Relaxed structures: P63mc GaN(10-10) on P42/mcm AgTaF6(001)

3 cells of GaN(10-10) on 2 of AgTaF6(001), with [0001] along [100]; the film is strained by +3.7% and −4.5% in the plane and +0.0% along its normal. The learned potential PET-MAD placed the film on the substrate, for up to three pairs of terminations. DFT then relaxed up to 6 Å on each side of the interface, with the rest of the substrate held and the rest of the film rigid, and the same atoms of each slab alone.

The interface (8 Ag, 48 F, 42 Ga, 42 N and 8 Ta atoms), relaxed in r2SCAN+rVV10:
148
Lattice="4.9509 0 0 0 9.9017 0 0 0 50.4" pbc="T T F"
F 1.515 1.601 7.083
F 3.444 8.215 7.055
Ag 4.938 9.872 7.094
F 3.377 3.413 7.16
F 1.556 6.421 7.152
Ta 2.377 2.606 8.512
Ta 2.572 7.228 8.491
F 1.014 3.895 8.588
F 3.929 5.933 8.57
F 3.671 1.172 8.679
F 1.297 8.677 8.653
F 3.621 8.28 9.722
F 1.346 1.55 9.752
F 3.324 3.495 9.889
F 1.631 6.356 9.884
Ag 4.936 4.941 10.871
Ag 4.923 9.88 10.901
F 3.435 1.516 11.865
F 1.516 3.435 11.865
F 3.435 6.466 11.865
F 1.516 8.386 11.865
F 1.121 1.121 13.204
Ta 2.475 2.475 13.204
F 3.829 3.829 13.204
F 1.121 6.072 13.204
Ta 2.475 7.426 13.204
F 3.829 8.78 13.204
F 3.435 1.516 14.543
F 1.516 3.435 14.543
F 3.435 6.466 14.543
F 1.516 8.386 14.543
Ag 0 0 15.523
Ag 0 4.951 15.523
F 1.516 1.516 16.503
F 3.435 3.435 16.503
F 1.516 6.466 16.503
F 3.435 8.386 16.503
F 3.829 1.121 17.842
Ta 2.475 2.475 17.842
F 1.121 3.829 17.842
F 3.829 6.072 17.842
Ta 2.475 7.426 17.842
F 1.121 8.78 17.842
F 1.525 1.514 19.184
F 3.486 3.374 19.186
F 1.545 6.433 19.181
F 3.501 8.29 19.195
Ag 4.635 0.353 20.123
Ag 4.578 5.368 20.218
F 1.364 8.663 20.782
F 1.47 3.895 20.959
F 3.023 1.579 21.362
F 2.996 6.483 21.672
F 3.721 8.936 22.041
F 3.82 3.927 22.2
F 0.58 1.93 22.414
Ta 2.175 2.893 22.412
Ta 2.097 8.027 22.409
F 0.6 6.854 22.585
F 1.412 9.486 23.342
F 1.698 4.337 23.58
F 2.767 2.03 24.041
Ag 4.274 5.265 24.193
F 2.749 7.474 24.166
N 0.292 1.712 25.993
N 0.289 8.285 26.014
Ga 2.117 1.697 26.095
N 0.283 5.022 26.082
Ga 2.112 8.28 26.148
Ga 2.14 5.006 26.195
N 2.793 0.046 26.804
Ga 4.72 0.054 26.762
Ga 4.709 3.304 26.843
N 2.783 3.347 26.853
N 2.784 6.646 26.908
Ga 4.708 6.708 26.897
N 0.289 0.054 28.72
Ga 2.208 0.054 28.713
N 0.289 3.356 28.747
Ga 2.207 3.343 28.755
N 0.292 6.653 28.782
Ga 2.206 6.654 28.789
N 2.776 1.695 29.602
Ga 4.706 1.691 29.613
N 2.772 4.993 29.616
Ga 4.698 4.997 29.63
N 2.775 8.316 29.608
Ga 4.704 8.325 29.622
N 0.295 1.704 31.488
Ga 2.221 1.701 31.475
N 0.295 5.005 31.488
Ga 2.221 5.002 31.475
N 0.295 8.306 31.488
Ga 2.221 8.303 31.475
N 2.771 0.053 32.366
Ga 4.697 0.053 32.379
N 2.771 3.353 32.366
Ga 4.697 3.354 32.379
N 2.771 6.654 32.366
Ga 4.697 6.654 32.379
N 0.295 0.054 34.243
Ga 2.221 0.051 34.23
N 0.295 3.355 34.243
Ga 2.221 3.352 34.23
N 0.295 6.655 34.243
Ga 2.221 6.652 34.23
N 2.771 1.703 35.121
Ga 4.697 1.704 35.134
N 2.771 5.003 35.121
Ga 4.697 5.004 35.134
N 2.771 8.304 35.121
Ga 4.697 8.305 35.134
N 0.295 1.704 36.998
Ga 2.221 1.701 36.985
N 0.295 5.005 36.998
Ga 2.221 5.002 36.985
N 0.295 8.306 36.998
Ga 2.221 8.303 36.985
N 2.771 0.053 37.876
Ga 4.697 0.053 37.889
N 2.771 3.353 37.876
Ga 4.697 3.354 37.889
N 2.771 6.654 37.876
Ga 4.697 6.654 37.889
Ga 2.236 0.051 39.75
Ga 2.236 3.352 39.75
Ga 2.236 6.652 39.75
N 0.305 0.051 39.75
N 0.305 3.352 39.75
N 0.305 6.652 39.75
N 2.768 1.702 40.63
Ga 4.686 1.702 40.592
N 2.768 5.002 40.63
Ga 4.686 5.003 40.592
N 2.768 8.303 40.63
Ga 4.686 8.303 40.592
N 0.322 1.701 42.499
N 0.322 5.001 42.499
N 0.322 8.302 42.499
Ga 2.24 1.701 42.566
Ga 2.24 5.002 42.566
Ga 2.24 8.302 42.566
Ga 4.557 0.05 43.118
Ga 4.557 3.351 43.118
Ga 4.557 6.652 43.118
N 2.762 0.051 43.367
N 2.762 3.351 43.367
N 2.762 6.652 43.367

The strained slab of P63mc GaN(10-10) alone (42 Ga and 42 N atoms), relaxed in r2SCAN+rVV10:
84
Lattice="4.9509 0 0 0 9.9017 0 0 0 30.72" pbc="T T F"
N 0.298 1.713 6.687
N 0.298 5.014 6.687
N 0.298 8.315 6.687
Ga 2.096 1.713 6.908
Ga 2.096 5.014 6.908
Ga 2.096 8.314 6.908
N 2.807 0.063 7.542
Ga 4.726 0.063 7.472
N 2.807 3.363 7.542
Ga 4.726 3.364 7.472
N 2.807 6.664 7.542
Ga 4.726 6.664 7.472
N 0.302 0.063 9.417
Ga 2.217 0.063 9.445
N 0.302 3.364 9.417
Ga 2.217 3.364 9.445
N 0.302 6.665 9.417
Ga 2.217 6.664 9.445
N 2.788 1.713 10.291
Ga 4.718 1.714 10.291
N 2.788 5.014 10.291
Ga 4.718 5.014 10.291
N 2.788 8.314 10.291
Ga 4.718 8.315 10.291
N 0.305 1.716 12.165
Ga 2.232 1.712 12.152
N 0.305 5.016 12.165
Ga 2.232 5.013 12.152
N 0.305 8.317 12.165
Ga 2.232 8.314 12.152
N 2.781 0.064 13.044
N 2.781 3.364 13.044
N 2.781 6.665 13.044
Ga 4.708 0.065 13.056
Ga 4.708 3.365 13.056
Ga 4.708 6.666 13.056
N 0.305 0.065 14.92
Ga 2.232 0.062 14.907
N 0.305 3.366 14.92
Ga 2.232 3.363 14.907
N 0.305 6.666 14.92
Ga 2.232 6.663 14.907
N 2.781 1.714 15.799
Ga 4.708 1.715 15.811
N 2.781 5.015 15.799
Ga 4.708 5.015 15.811
N 2.781 8.315 15.799
Ga 4.708 8.316 15.811
N 0.305 1.716 17.675
Ga 2.232 1.712 17.662
N 0.305 5.016 17.675
Ga 2.232 5.013 17.662
N 0.305 8.317 17.675
Ga 2.232 8.314 17.662
N 2.781 0.064 18.553
Ga 4.708 0.065 18.566
N 2.781 3.364 18.553
Ga 4.708 3.365 18.566
N 2.781 6.665 18.553
Ga 4.708 6.666 18.566
N 0.316 0.062 20.428
Ga 2.247 0.062 20.427
N 0.316 3.363 20.428
Ga 2.247 3.363 20.427
N 0.316 6.664 20.428
Ga 2.247 6.664 20.427
N 2.778 1.713 21.308
Ga 4.696 1.713 21.269
N 2.778 5.013 21.308
Ga 4.696 5.014 21.269
N 2.778 8.314 21.308
Ga 4.696 8.314 21.269
N 0.332 1.712 23.177
Ga 2.25 1.712 23.244
N 0.332 5.013 23.177
Ga 2.25 5.013 23.244
N 0.332 8.313 23.177
Ga 2.25 8.313 23.244
Ga 4.567 0.062 23.795
Ga 4.567 3.362 23.795
Ga 4.567 6.663 23.795
N 2.772 0.062 24.044
N 2.772 3.362 24.044
N 2.772 6.663 24.044
